Relaxed structures: F-43m SiC(100) on Fm-3m LiF(100)

4 cells of SiC(100) on 5 of LiF(100), with [01-1] along [01-3]; the film is strained by +1.9% and +1.9% in the plane and −1.4% along its normal. The learned potential PET-MAD placed the film on the substrate, for up to three pairs of terminations. DFT then relaxed up to 6 Å on each side of the interface, with the rest of the substrate held and the rest of the film rigid, and the same atoms of each slab alone.

The interface (36 C, 45 F, 45 Li and 36 Si atoms), relaxed in r2SCAN+rVV10:
162
Lattice="2.8046 5.6093 0 -5.6093 2.8046 0 0 0 51.2" pbc="T T F"
F -1.398 1.402 6.662
Li -2.803 2.803 6.744
Li 0.001 2.803 6.744
F -4.202 4.207 6.662
F -1.398 4.207 6.662
F 1.407 4.207 6.662
Li -2.803 5.607 6.744
Li 0.001 5.607 6.744
F -1.398 7.011 6.662
Li -2.803 8.412 6.744
Li -1.398 1.404 8.677
F -5.607 2.804 8.688
F -2.802 2.804 8.688
F 0.003 2.804 8.688
Li -4.203 4.209 8.677
Li -1.398 4.209 8.677
Li 1.407 4.209 8.677
F -2.802 5.609 8.688
F 0.003 5.609 8.688
Li -1.398 7.013 8.677
Li 0 0 10.677
F -1.402 1.402 10.677
Li -2.805 2.805 10.677
Li 0 2.805 10.677
F -4.207 4.207 10.677
F -1.402 4.207 10.677
F 1.402 4.207 10.677
Li -2.805 5.609 10.677
Li 0 5.609 10.677
F -1.402 7.012 10.677
F 0 0 12.66
Li -1.402 1.402 12.66
F -2.805 2.805 12.66
F 0 2.805 12.66
Li -4.207 4.207 12.66
Li -1.402 4.207 12.66
Li 1.402 4.207 12.66
F -2.805 5.609 12.66
F 0 5.609 12.66
Li -1.402 7.012 12.66
Li 0 0 14.643
F -1.402 1.402 14.643
Li -2.805 2.805 14.643
Li 0 2.805 14.643
F -4.207 4.207 14.643
F -1.402 4.207 14.643
F 1.402 4.207 14.643
Li -2.805 5.609 14.643
Li 0 5.609 14.643
F -1.402 7.012 14.643
F 0 0 16.627
Li -1.402 1.402 16.627
F -2.805 2.805 16.627
F 0 2.805 16.627
Li -4.207 4.207 16.627
Li -1.402 4.207 16.627
Li 1.402 4.207 16.627
F -2.805 5.609 16.627
F 0 5.609 16.627
Li -1.402 7.012 16.627
F -1.397 1.408 18.602
Li -2.801 2.809 18.597
Li 0.022 2.834 18.633
F -4.207 4.219 18.598
F -1.387 4.208 18.644
F 1.39 4.221 18.637
Li -2.814 5.621 18.631
Li -0.003 5.592 18.629
Li 2.795 5.606 18.605
F -1.401 7.001 18.597
Li -1.39 1.416 20.498
F -2.826 2.771 20.536
Li -4.177 4.161 20.541
Li -1.433 7.064 20.53
F -5.589 2.841 20.567
F -2.812 5.626 20.599
F 0.028 2.75 20.715
Li -1.535 4.186 20.672
F 0.009 5.694 20.727
Li 1.542 4.251 20.797
Li -0.004 3.068 22.549
F -1.438 4.154 22.529
Li -0.114 5.449 22.56
F 1.328 4.297 22.766
Li -2.655 5.128 23.535
F -1.328 6.441 23.701
F -3.867 3.785 23.766
F -0.474 1.952 23.854
Li -2.012 2.939 24.604
Li 1.922 4.529 24.629
Si 0.707 1.504 25.04
Si -0.767 5.985 25.3
C 1.428 2.926 25.804
C -1.343 4.444 25.82
C 0.056 0.164 25.937
C -2.689 1.658 25.987
Si 0.073 3.696 26.904
Si -2.791 5.112 26.924
Si -1.315 0.881 26.996
Si -4.17 2.327 27
C -0.637 2.321 28.039
C 0.767 5.077 28.039
C -2.065 6.499 28.041
C -3.424 3.712 28.052
Si 0.765 1.615 29.116
Si -2.031 3.006 29.12
Si 2.158 4.396 29.123
Si -0.644 5.794 29.11
C 0.063 0.201 30.185
C -2.744 1.597 30.184
C 1.464 3 30.201
C -1.34 4.403 30.197
Si -1.34 0.899 31.266
Si -4.144 2.301 31.266
Si 0.063 3.704 31.266
Si -2.742 5.106 31.266
C -0.639 2.301 32.339
C -3.443 3.704 32.339
C 0.764 5.106 32.339
C -2.041 6.508 32.339
Si 0.764 1.6 33.411
Si -2.041 3.002 33.411
Si 2.166 4.405 33.411
Si -0.639 5.807 33.411
C 0.063 0.198 34.484
C -2.742 1.6 34.484
C 1.465 3.003 34.484
C -1.34 4.405 34.484
Si -1.34 0.899 35.556
Si -4.144 2.301 35.556
Si 0.063 3.704 35.556
Si -2.742 5.106 35.556
C -0.639 2.301 36.629
C -3.443 3.704 36.629
C 0.764 5.106 36.629
C -2.041 6.508 36.629
Si 0.764 1.6 37.701
Si -2.041 3.002 37.701
Si 2.166 4.405 37.701
Si -0.639 5.807 37.701
C 0.05 0.204 38.772
C -2.729 1.594 38.771
C 1.477 2.997 38.771
C -1.352 4.411 38.772
Si -4.145 2.302 39.807
Si 0.062 3.704 39.807
Si -1.341 0.899 39.874
Si -2.743 5.106 39.874
C -0.599 2.378 40.923
C -3.481 3.627 40.924
C 0.726 5.03 40.924
C -2.002 6.585 40.923
Si 0.765 1.602 42.016
Si -2.039 3.004 42.015
Si 2.168 4.407 42.015
Si -0.637 5.809 42.016
C -0.53 0.497 42.936
C -2.147 1.307 42.938
C -1.932 4.704 42.936
C -3.55 5.514 42.938
Si -1.34 0.905 44.56
Si -2.743 5.112 44.56

The strained slab of F-43m SiC(100) alone (36 C and 36 Si atoms), relaxed in r2SCAN+rVV10:
72
Lattice="2.8046 5.6093 0 -5.6093 2.8046 0 0 0 33.6" pbc="T T F"
Si 0.777 1.712 6.686
Si -0.626 5.919 6.686
C 0.404 0.957 8.349
C -1 5.165 8.35
C -0.245 6.67 8.35
C 1.156 2.463 8.35
Si -1.323 1.008 9.256
Si -4.128 2.411 9.255
Si 0.078 3.814 9.255
Si -2.726 5.216 9.256
C -0.707 2.453 10.353
C -3.343 3.771 10.353
C 0.864 5.173 10.353
C -2.109 6.661 10.353
Si 0.78 1.71 11.394
Si -0.622 5.917 11.393
Si -2.024 3.112 11.473
Si 2.182 4.514 11.473
C 0.086 0.321 12.509
C -2.732 1.696 12.51
C 1.475 3.099 12.51
C -1.316 4.528 12.509
Si -1.323 1.008 13.584
Si -4.128 2.41 13.584
Si 0.079 3.813 13.584
Si -2.725 5.215 13.584
C -0.622 2.41 14.657
C -3.427 3.813 14.657
C 0.78 5.215 14.657
C -2.024 6.617 14.657
Si 0.78 1.709 15.729
Si -2.024 3.112 15.729
Si 2.183 4.514 15.729
Si -0.622 5.916 15.729
C 0.079 0.307 16.802
C -2.725 1.709 16.802
C 1.481 3.112 16.802
C -1.323 4.514 16.802
Si -1.323 1.008 17.875
Si -4.128 2.41 17.875
Si 0.079 3.813 17.875
Si -2.725 5.215 17.875
C -0.622 2.41 18.947
C -3.427 3.813 18.947
C 0.78 5.215 18.947
C -2.024 6.617 18.947
Si 0.78 1.709 20.02
Si -2.024 3.112 20.02
Si 2.183 4.514 20.02
Si -0.622 5.916 20.02
C 0.067 0.314 21.09
C -2.713 1.704 21.09
C 1.494 3.106 21.09
C -1.336 4.521 21.09
Si -4.128 2.411 22.126
Si 0.079 3.814 22.126
Si -1.324 1.008 22.192
Si -2.727 5.215 22.192
C -0.583 2.487 23.242
C -3.464 3.736 23.242
C 0.743 5.139 23.242
C -1.985 6.694 23.242
Si 0.782 1.711 24.334
Si -2.022 3.114 24.334
Si 2.184 4.516 24.334
Si -0.62 5.918 24.334
C -0.513 0.606 25.254
C -2.131 1.416 25.256
C -1.916 4.813 25.254
C -3.533 5.623 25.256
Si -1.324 1.014 26.878
Si -2.726 5.221 26.878

The interface (36 C, 45 F, 45 Li and 36 Si atoms), relaxed in r2SCAN+rVV10:
162
Lattice="2.8046 5.6093 0 -5.6093 2.8046 0 0 0 51.2" pbc="T T F"
F -1.398 1.402 6.875
F -4.202 4.207 6.875
F -1.398 4.207 6.875
F 1.407 4.207 6.875
F -1.398 7.011 6.875
Li -2.803 2.803 6.958
Li 0.001 2.803 6.958
Li -2.803 5.607 6.958
Li 0.001 5.607 6.958
Li -2.803 8.412 6.958
Li -1.398 1.404 8.891
F -5.607 2.804 8.902
F -2.802 2.804 8.902
F 0.003 2.804 8.902
Li -4.203 4.209 8.891
Li -1.398 4.209 8.891
Li 1.407 4.209 8.891
F -2.802 5.609 8.902
F 0.003 5.609 8.902
Li -1.398 7.013 8.891
Li 0 0 10.891
F -1.402 1.402 10.891
Li -2.805 2.805 10.891
Li 0 2.805 10.891
F -4.207 4.207 10.891
F -1.402 4.207 10.891
F 1.402 4.207 10.891
Li -2.805 5.609 10.891
Li 0 5.609 10.891
F -1.402 7.012 10.891
F 0 0 12.874
Li -1.402 1.402 12.874
F -2.805 2.805 12.874
F 0 2.805 12.874
Li -4.207 4.207 12.874
Li -1.402 4.207 12.874
Li 1.402 4.207 12.874
F -2.805 5.609 12.874
F 0 5.609 12.874
Li -1.402 7.012 12.874
Li 0 0 14.857
F -1.402 1.402 14.857
Li -2.805 2.805 14.857
Li 0 2.805 14.857
F -4.207 4.207 14.857
F -1.402 4.207 14.857
F 1.402 4.207 14.857
Li -2.805 5.609 14.857
Li 0 5.609 14.857
F -1.402 7.012 14.857
F 0 0 16.84
Li -1.402 1.402 16.84
F -2.805 2.805 16.84
F 0 2.805 16.84
Li -4.207 4.207 16.84
Li -1.402 4.207 16.84
Li 1.402 4.207 16.84
F -2.805 5.609 16.84
F 0 5.609 16.84
Li -1.402 7.012 16.84
Li -0.006 0.013 18.831
F -1.401 1.402 18.838
Li -2.799 2.819 18.826
F -4.208 4.207 18.836
F -1.403 4.204 18.83
F 1.407 4.21 18.836
Li -2.817 5.599 18.826
Li 0.011 5.593 18.826
F -1.4 7.016 18.796
Li 0.004 2.806 18.852
Li -1.413 7.009 20.66
Li -1.409 1.409 20.823
F -2.841 2.791 20.838
F 0.002 2.804 20.844
Li -1.404 4.228 20.835
F -2.774 5.636 20.812
F -0.023 5.623 20.812
Li -4.202 4.221 20.877
Li 1.439 4.176 20.859
F -2.773 8.39 20.862
F -1.566 1.366 22.709
F -4.188 4.149 22.824
F 1.488 4.193 22.811
F -1.382 4.309 22.757
Li 0.118 5.455 22.805
Li -0.104 0.161 22.936
Li -2.655 2.91 22.855
Li 0.02 2.842 22.979
Li -2.908 5.503 23.144
F -1.53 7.361 23.98
C -0.53 2.397 25.043
C -2.053 6.368 25.068
Si 2.164 4.434 26.072
Si -0.52 5.772 26.07
Si 0.56 1.768 26.207
Si -1.684 2.892 26.211
C -2.682 1.625 27.177
C -5.463 3.018 27.177
C -1.281 4.436 27.2
C -4.054 5.822 27.198
Si -4.072 2.322 28.243
Si -1.266 0.922 28.261
Si 0.138 3.731 28.277
Si -2.666 5.13 28.259
C -0.565 2.324 29.342
C -3.371 3.726 29.335
C 0.841 5.134 29.343
C -1.966 6.533 29.334
Si -1.972 3.028 30.41
Si -4.768 4.425 30.411
Si -0.572 5.838 30.413
Si -3.358 7.231 30.413
C -2.667 1.625 31.487
C -5.472 3.027 31.487
C -1.265 4.429 31.487
C -4.07 5.832 31.487
Si -1.265 0.923 32.56
Si -4.07 2.326 32.56
Si 0.137 3.728 32.56
Si -2.667 5.13 32.56
C -0.564 2.326 33.632
C -3.369 3.728 33.632
C 0.839 5.13 33.632
C -1.966 6.533 33.632
Si -1.966 3.027 34.705
Si -4.771 4.429 34.705
Si -0.564 5.832 34.705
Si -3.369 7.234 34.705
C -2.667 1.625 35.778
C -5.472 3.027 35.778
C -1.265 4.429 35.778
C -4.07 5.832 35.778
Si -1.265 0.923 36.85
Si -4.07 2.326 36.85
Si 0.137 3.728 36.85
Si -2.667 5.13 36.85
C -0.564 2.326 37.923
C -3.369 3.728 37.923
C 0.839 5.13 37.923
C -1.966 6.533 37.923
Si -1.967 3.025 38.985
Si -4.77 4.431 38.984
Si -0.563 5.833 38.984
Si -3.369 7.232 38.985
C -2.667 1.624 40.07
C -5.471 3.027 40.058
C -1.264 4.429 40.058
C -4.069 5.831 40.07
Si -1.251 0.916 41.122
Si -4.082 2.332 41.125
Si 0.125 3.734 41.125
Si -2.654 5.123 41.122
C -0.563 2.323 42.205
C -3.365 3.73 42.206
C 0.842 5.133 42.206
C -1.965 6.53 42.205
Si -2.095 2.763 43.225
Si -4.642 4.679 43.235
Si -0.435 6.081 43.235
Si -3.497 6.97 43.225
C -2.695 1.638 44.376
C 1.512 3.04 44.376

The strained slab of F-43m SiC(100) alone (36 C and 36 Si atoms), relaxed in r2SCAN+rVV10:
72
Lattice="2.8046 5.6093 0 -5.6093 2.8046 0 0 0 33.6" pbc="T T F"
C -0.383 2.68 7.153
C -1.785 6.887 7.153
Si 0.589 1.752 8.241
Si -1.709 2.901 8.241
Si -0.813 5.959 8.241
Si -3.111 7.108 8.241
C 0.112 0.234 9.283
C -2.636 1.608 9.283
C -1.29 4.441 9.283
C -4.039 5.815 9.283
Si -4.062 2.333 10.34
Si 0.145 3.736 10.34
Si -1.267 0.912 10.376
Si -2.669 5.119 10.376
C -0.558 2.33 11.429
C -3.369 3.721 11.438
C 0.839 5.123 11.438
C -1.96 6.537 11.429
Si -1.96 3.024 12.508
Si -4.771 4.43 12.508
Si -0.564 5.832 12.508
Si -3.362 7.231 12.508
C -2.664 1.624 13.583
C -5.469 3.026 13.583
C -1.262 4.428 13.583
C -4.066 5.831 13.583
Si -1.262 0.923 14.655
Si -4.066 2.325 14.655
Si 0.141 3.727 14.655
Si -2.664 5.13 14.655
C -0.561 2.325 15.728
C -3.365 3.727 15.728
C 0.842 5.13 15.728
C -1.963 6.532 15.728
Si -1.963 3.026 16.8
Si -4.768 4.428 16.8
Si -0.561 5.831 16.8
Si -3.365 7.233 16.8
C -2.664 1.624 17.873
C -5.469 3.026 17.873
C -1.262 4.428 17.873
C -4.066 5.831 17.873
Si -1.262 0.923 18.945
Si -4.066 2.325 18.945
Si 0.141 3.727 18.945
Si -2.664 5.13 18.945
C -0.561 2.325 20.018
C -3.365 3.727 20.018
C 0.842 5.13 20.018
C -1.963 6.532 20.018
Si -1.964 3.024 21.08
Si -4.767 4.43 21.08
Si -0.56 5.832 21.08
Si -3.366 7.231 21.08
C -2.664 1.623 22.165
C -5.468 3.026 22.153
C -1.261 4.428 22.153
C -4.066 5.83 22.165
Si -1.248 0.915 23.217
Si -4.079 2.331 23.22
Si 0.128 3.733 23.22
Si -2.65 5.122 23.217
C -0.56 2.322 24.3
C -3.362 3.729 24.302
C 0.845 5.132 24.302
C -1.962 6.529 24.3
Si -2.092 2.762 25.32
Si -4.639 4.678 25.33
Si -0.432 6.081 25.33
Si -3.494 6.969 25.32
C -2.692 1.637 26.471
C 1.515 3.039 26.471
